Relaxed crystal structures

Bi2Ti2O7 (Ima2), relaxed in r2SCANh:
{"group": "Ima2", "cell": {"a": 7.368, "b": 10.166, "c": 7.595}, "sites": [["Bi", "4a", 0, 0, 0], ["Bi", "4b", 0.25, 0.2041, 0.3342], ["Ti", "4a", 0, 0, 0.5699], ["Ti", "4b", 0.25, 0.7379, 0.802], ["O", "4b", 0.25, 0.0687, 0.5572], ["O", "4b", 0.25, 0.1322, 0.9984], ["O", "4b", 0.25, 0.6702, 0.5837], ["O", "8c", 0.0517, 0.6336, 0.8949], ["O", "8c", 0.0659, 0.6183, 0.2669]]}

Bi2Ti2O7 (P41212), relaxed in r2SCANh:
{"group": "P4_12_12", "cell": {"a": 7.324, "c": 10.471}, "sites": [["Bi", "8b", 0.2254, 0.0389, 0.1489], ["Ti", "8b", 0.7429, 0.0014, 0.1118], ["O", "4a", 0.2696, 0.2696, 0], ["O", "4a", 0.9551, 0.9551, 0], ["O", "4a", 0.553, 0.553, 0], ["O", "8b", 0.7541, 0.7584, 0.1934], ["O", "8b", 0.9482, 0.5715, 0.01]]}

BiNbO4 (Pnna), relaxed in r2SCANh:
{"group": "Pnna", "cell": {"a": 5.693, "b": 11.715, "c": 5.001}, "sites": [["Bi", "4c", 0.25, 0, 0.717], ["Nb", "4d", 0.3492, 0.25, 0.25], ["O", "8e", 0.1438, 0.3052, 0.5044], ["O", "8e", 0.4172, 0.0984, 0.414]]}

CaBiGaTiO6 (Pc), relaxed in r2SCANh:
{"group": "Pn", "cell": {"a": 5.366, "b": 5.49, "c": 7.68, "beta": 90.02}, "sites": [["Bi", "2a", 0.99, 0.7912, 0.255], ["Ca", "2a", 0.004, 0.7035, 0.7631], ["Ga", "2a", -0.0071, 0.2508, 0.0142], ["Ti", "2a", -0.0075, 0.2505, 0.5112], ["O", "2a", 0.0691, 0.2321, 0.2684], ["O", "2a", 0.9103, 0.2744, 0.766], ["O", "2a", 0.6985, 0.0352, 0.0605], ["O", "2a", 0.2889, 0.4574, 0.9761], ["O", "2a", 0.693, 0.0521, 0.4832], ["O", "2a", 0.2852, 0.4582, 0.5585]]}

Bi10Ti12O39 (P3), relaxed in r2SCANh:
{"group": "P3", "cell": {"a": 7.278, "c": 17.684}, "sites": [["Bi", "3d", 0.5299, 0.9901, 0.991], ["Bi", "3d", 0.1578, 0.327, 0.3196], ["Bi", "3d", 0.8789, 0.6601, 0.6817], ["Bi", "1a", 0, 0, 0.5045], ["Ti", "1a", 0, 0, 0.0214], ["Ti", "1c", "2/3", "1/3", 0.3585], ["Ti", "1b", "1/3", "2/3", 0.6797], ["Ti", "3d", 0.4852, -0.0001, 0.5125], ["Ti", "3d", 0.1423, 0.3245, 0.8431], ["Ti", "3d", 0.833, 0.6532, 0.1742], ["O", "1b", "1/3", "2/3", 0.026], ["O", "1a", 0, 0, 0.3785], ["O", "1c", "2/3", "1/3", 0.7106], ["O", "3d", 0.2586, 0.1436, 0.0728], ["O", "3d", 0.9193, 0.4571, 0.4117], ["O", "3d", 0.5862, 0.8111, 0.7415], ["O", "3d", 0.7372, 0.8756, 0.9541], ["O", "3d", 0.3793, 0.1924, 0.2957], ["O", "3d", 0.0651, 0.541, 0.6265], ["O", "3d", 0.75, 0.8733, 0.2066], ["O", "3d", 0.4002, 0.2, 0.5428], ["O", "3d", 0.0784, 0.5383, 0.8739], ["O", "3d", 0.2526, 0.1267, 0.818], ["O", "3d", 0.9141, 0.4543, 0.1653], ["O", "3d", 0.6043, 0.8026, 0.4964]]}

Bi10Ti12O39 (P1), relaxed in r2SCANh:
{"group": "P1", "cell": {"a": 12.606, "b": 7.318, "c": 10.179, "alpha": 90.43, "beta": 66.59, "gamma": 73.15}, "sites": [["Bi", "1a", 0.361, 0.319, 0.819], ["Bi", "1a", 0.69, 0.6977, 0.0917], ["Bi", "1a", 0.9764, 0.4952, 0.4491], ["Bi", "1a", 0.3034, 0.8286, 0.8023], ["Bi", "1a", 0.6222, 0.2134, 0.1405], ["Bi", "1a", 0.1591, 0.2383, 0.6361], ["Bi", "1a", 0.8266, 0.9157, 0.32], ["Bi", "1a", 0.8462, 0.2913, 0.8006], ["Bi", "1a", 0.1845, 0.7142, 0.1609], ["Bi", "1a", 0.5099, 0.9611, 0.4728], ["Ti", "1a", -0.0018, -0.0082, -0.0298], ["Ti", "1a", 0.3249, 0.3505, 0.2955], ["Ti", "1a", 0.6677, 0.6826, 0.6374], ["Ti", "1a", 0.006, 0.506, -0.0409], ["Ti", "1a", 0.3415, 0.8593, 0.3024], ["Ti", "1a", 0.667, 0.2056, 0.64], ["Ti", "1a", 0.1609, 0.1882, 0.1333], ["Ti", "1a", 0.4998, 0.5037, 0.4713], ["Ti", "1a", 0.8503, 0.837, 0.7745], ["Ti", "1a", 0.8223, 0.3646, 0.2882], ["Ti", "1a", 0.1676, 0.6948, 0.6169], ["Ti", "1a", 0.4982, -0.0027, -0.0282], ["O", "1a", -0.0037, 0.2885, 0.5974], ["O", "1a", 0.3134, 0.6038, 0.935], ["O", "1a", 0.6652, 0.9477, 0.2549], ["O", "1a", 0.0015, 0.2781, 0.2795], ["O", "1a", 0.3354, 0.607, 0.6273], ["O", "1a", 0.6675, 0.9439, 0.9747], ["O", "1a", -0.0007, 0.2592, 0.8725], ["O", "1a", 0.3216, 0.6038, 0.2369], ["O", "1a", 0.6686, 0.9326, 0.5315], ["O", "1a", 0.1389, 0.9846, 0.0199], ["O", "1a", 0.4684, 0.3445, 0.3484], ["O", "1a", 0.81, 0.684, 0.6619], ["O", "1a", 0.8748, 0.1196, 0.1583], ["O", "1a", 0.2072, 0.4554, 0.4935], ["O", "1a", 0.5568, 0.8163, 0.8107], ["O", "1a", 0.1278, 0.3733, 0.0121], ["O", "1a", 0.4723, 0.7467, 0.3616], ["O", "1a", 0.7868, 0.0758, 0.7066], ["O", "1a", 0.8589, 0.5183, 0.1384], ["O", "1a", 0.2181, 0.8441, 0.4838], ["O", "1a", 0.5342, 0.1975, 0.8191], ["O", "1a", 0.0045, 0.7676, 0.6428], ["O", "1a", 0.3378, 0.1137, -0.0235], ["O", "1a", 0.6639, 0.428, 0.3142], ["O", "1a", -0.0051, 0.7586, 0.0264], ["O", "1a", 0.3286, 0.1037, 0.3681], ["O", "1a", 0.6783, 0.435, 0.6877], ["O", "1a", 0.1204, 0.5006, 0.7677], ["O", "1a", 0.4689, 0.839, 0.108], ["O", "1a", 0.7876, 0.1777, 0.438], ["O", "1a", 0.8612, 0.6411, 0.9], ["O", "1a", 0.2205, 0.9624, 0.2177], ["O", "1a", 0.533, 0.3159, 0.5801], ["O", "1a", 0.136, 0.8764, 0.7808], ["O", "1a", 0.4631, 0.2198, 0.1167], ["O", "1a", 0.8038, 0.5511, 0.4336], ["O", "1a", 0.8822, 0.0218, 0.889], ["O", "1a", 0.2039, 0.3582, 0.2332], ["O", "1a", 0.543, 0.6957, 0.5649]]}

BiTiTaO6 (Pna21), relaxed in r2SCANh:
{"group": "Pna2_1", "cell": {"a": 11.016, "b": 5.329, "c": 7.513}, "sites": [["Bi", "4a", 0.0398, 0.56, 0.27], ["Ta", "4a", 0.146, 0.0392, 1.0111], ["Ti", "4a", 0.1413, 0.0387, 0.5217], ["O", "4a", 0.9758, 0.2293, 0.0475], ["O", "4a", 0.9731, 0.2332, 0.4784], ["O", "4a", 0.2171, 0.3692, 0.0718], ["O", "4a", 0.2104, 0.3665, 0.4546], ["O", "4a", 0.1428, 0.9467, 0.2651], ["O", "4a", 0.1206, 0.16, 0.7627]]}

BiTiTaO6 (Pna21), relaxed in HSEsol:
{"group": "Pna2_1", "cell": {"a": 10.931, "b": 5.292, "c": 7.464}, "sites": [["Bi", "4a", 0.0411, 0.5591, 0.269], ["Ta", "4a", 0.1457, 0.0417, 0.0111], ["Ti", "4a", 0.1407, 0.0407, 0.5214], ["O", "4a", 0.9759, 0.2298, 0.0479], ["O", "4a", 0.9739, 0.2327, 0.4787], ["O", "4a", 0.2165, 0.3716, 0.0726], ["O", "4a", 0.21, 0.367, 0.4541], ["O", "4a", 0.143, 0.9465, 0.2656], ["O", "4a", 0.1205, 0.1604, 0.7624]]}

BiZrNbO6 (Pna21), relaxed in HSEsol:
{"group": "Pna2_1", "cell": {"a": 11.359, "b": 5.344, "c": 7.668}, "sites": [["Bi", "4a", 0.0408, 0.5618, 0.28], ["Nb", "4a", 0.1416, 0.0492, 0.0356], ["Zr", "4a", 0.1436, 0.0389, 0.5454], ["O", "4a", 0.9775, 0.2405, 0.0777], ["O", "4a", 0.9746, 0.2296, 0.5119], ["O", "4a", 0.2043, 0.3676, 0.1108], ["O", "4a", 0.2187, 0.385, 0.4804], ["O", "4a", 0.1418, 0.9344, 0.285], ["O", "4a", 0.1164, 0.1693, 0.7983]]}

Bi2Ti2O7 (P31), relaxed in r2SCANh:
{"group": "P3_1", "cell": {"a": 7.382, "c": 18.05}, "sites": [["Bi", "3a", 0.2219, 0.6743, 0], ["Bi", "3a", 0.6799, 0.2186, 0.9922], ["Bi", "3a", 0.125, 0.1321, 0.9911], ["Bi", "3a", 0.0555, 0.3438, 0.1661], ["Ti", "3a", 0.6708, 0.6686, 0.0148], ["Ti", "3a", 0.154, 0.6597, 0.5083], ["Ti", "3a", 0.6773, 0.1752, 0.5054], ["Ti", "3a", 0.1766, 0.181, 0.5067], ["O", "3a", 0.0111, 0.3431, 0.0239], ["O", "3a", 0.3421, 0.0069, 0.9464], ["O", "3a", 0.9146, 0.8042, 0.0746], ["O", "3a", 0.5218, 0.7763, 0.0743], ["O", "3a", 0.5489, 0.4142, 0.0736], ["O", "3a", 0.4133, 0.5599, 0.9508], ["O", "3a", 0.7789, 0.5288, 0.9513], ["O", "3a", 0.8086, 0.9286, 0.9515], ["O", "3a", 0.3845, 0.525, 0.2028], ["O", "3a", 0.7813, 0.5408, 0.2055], ["O", "3a", 0.7858, 0.9248, 0.2051], ["O", "3a", 0.9343, 0.8033, 0.8264], ["O", "3a", 0.5412, 0.8088, 0.8231], ["O", "3a", 0.5481, 0.4324, 0.8226]]}

Bi2Ti2O7 (P21), relaxed in r2SCANh:
{"group": "P2_1", "cell": {"a": 7.761, "b": 5.578, "c": 13.086, "beta": 98.69}, "sites": [["Bi", "2a", 0.2167, 0.3, 0.866], ["Bi", "2a", 0.7351, 0.3381, 0.9154], ["Bi", "2a", 0.1505, 0.7073, 0.6], ["Bi", "2a", 0.6457, 0.7722, 0.5676], ["Ti", "2a", 0.9705, 0.7792, 0.8734], ["Ti", "2a", 0.4712, 0.777, 0.8796], ["Ti", "2a", 0.91, 0.2582, 0.6729], ["Ti", "2a", 0.4382, 0.2491, 0.6821], ["O", "2a", 0.9696, 0.496, 0.0193], ["O", "2a", 0.5351, 0.4936, 0.0139], ["O", "2a", 0.944, 0.4455, 0.8136], ["O", "2a", 0.464, 0.4536, 0.8085], ["O", "2a", 0.9758, 0.9689, 0.7659], ["O", "2a", 0.4127, 0.9735, 0.7722], ["O", "2a", 0.8992, 0.0561, 0.5544], ["O", "2a", 0.3749, 0.046, 0.5663], ["O", "2a", 0.8863, 0.5398, 0.6], ["O", "2a", 0.4087, 0.5135, 0.5826], ["O", "2a", 0.2249, 0.6838, 0.8967], ["O", "2a", 0.7237, 0.7424, 0.888], ["O", "2a", 0.1723, 0.3329, 0.6918], ["O", "2a", 0.6746, 0.2272, 0.688]]}

Bi2Ti2O7 (Cc), relaxed in r2SCANh:
{"group": "Cc", "cell": {"a": 10.509, "b": 10.171, "c": 7.372, "beta": 133.77}, "sites": [["Bi", "4a", 0, 0.0011, 0], ["Bi", "4a", 0.1663, 0.2956, 0.9144], ["Ti", "4a", 0.1986, 0.2619, 0.4381], ["Ti", "4a", 0.4305, 0.0045, 0.9207], ["O", "4a", 0.0009, 0.1322, 0.7555], ["O", "4a", 0.1034, 0.3661, 0.5387], ["O", "4a", 0.1089, 0.3671, 0.1486], ["O", "4a", 0.2336, 0.1175, 0.2923], ["O", "4a", 0.234, 0.1192, 0.661], ["O", "4a", 0.4174, 0.3296, 0.6548], ["O", "4a", 0.4435, 0.0688, 0.1847]]}

Bi2Ti2O7 (Cc), relaxed in r2SCANh:
{"group": "Cc", "cell": {"a": 12.734, "b": 7.422, "c": 14.803, "beta": 125.53}, "sites": [["Bi", "4a", 0.274, 0.278, 0], ["Bi", "4a", 0.7257, 0.284, 0.9868], ["Bi", "4a", 0.9899, 0.4524, 0.9859], ["Bi", "4a", 0.0215, 0.5314, 0.2496], ["Ti", "4a", 0.0137, -0.0032, 0.0203], ["Ti", "4a", 0.2618, 0.7561, 0.2605], ["Ti", "4a", 0.2525, 0.2556, 0.2585], ["Ti", "4a", 0.4962, 0.4991, 0.2588], ["O", "4a", 0.8711, 0.5076, 0.0398], ["O", "4a", 0.1309, 0.5111, 0.9223], ["O", "4a", 0.1247, 0.1915, 0.1115], ["O", "4a", 0.9385, 0.9834, 0.1091], ["O", "4a", 0.1368, 0.8177, 0.1116], ["O", "4a", 0.8764, 0.8182, 0.926], ["O", "4a", 0.0753, 0.9937, 0.928], ["O", "4a", 0.8846, 0.2006, 0.9273], ["O", "4a", 0.1288, 0.7888, 0.3024], ["O", "4a", 0.328, 0.996, 0.3076], ["O", "4a", 0.1349, 0.1798, 0.3071], ["O", "4a", 0.8827, 0.1973, 0.7373], ["O", "4a", 0.6845, 0.0052, 0.735], ["O", "4a", 0.8795, 0.8223, 0.736]]}
